Relaxed crystal structures

NbPdSi (Pnma), relaxed in r2SCAN:
{"group": "Pnma", "cell": {"a": 6.462, "b": 3.755, "c": 7.449}, "sites": [["Nb", "4c", 0.0275, 0.25, 0.6637], ["Pd", "4c", 0.1479, 0.25, 0.0625], ["Si", "4c", 0.7692, 0.25, 0.1303]]}

NbPdGe (Pnma), relaxed in r2SCAN:
{"group": "Pnma", "cell": {"a": 6.565, "b": 3.801, "c": 7.629}, "sites": [["Nb", "4c", 0.0289, 0.25, 0.6595], ["Pd", "4c", 0.1484, 0.25, 0.0617], ["Ge", "4c", 0.7686, 0.25, 0.1339]]}

ZrPdAs (Pnma), relaxed in r2SCAN:
{"group": "Pnma", "cell": {"a": 6.674, "b": 3.97, "c": 7.772}, "sites": [["Zr", "4c", 0.0322, 0.25, 0.6809], ["Pd", "4c", 0.1518, 0.25, 0.0615], ["As", "4c", 0.7589, 0.25, 0.1251]]}

TaPdSi (Pnma), relaxed in r2SCAN:
{"group": "Pnma", "cell": {"a": 6.441, "b": 3.732, "c": 7.452}, "sites": [["Ta", "4c", 0.0272, 0.25, 0.6608], ["Pd", "4c", 0.1481, 0.25, 0.0642], ["Si", "4c", 0.7697, 0.25, 0.1314]]}

NbPdSi (Pnma), relaxed in PBE:
{"group": "Pnma", "cell": {"a": 6.479, "b": 3.781, "c": 7.488}, "sites": [["Nb", "4c", 0.0276, 0.25, 0.6643], ["Pd", "4c", 0.1483, 0.25, 0.0624], ["Si", "4c", 0.7679, 0.25, 0.1301]]}
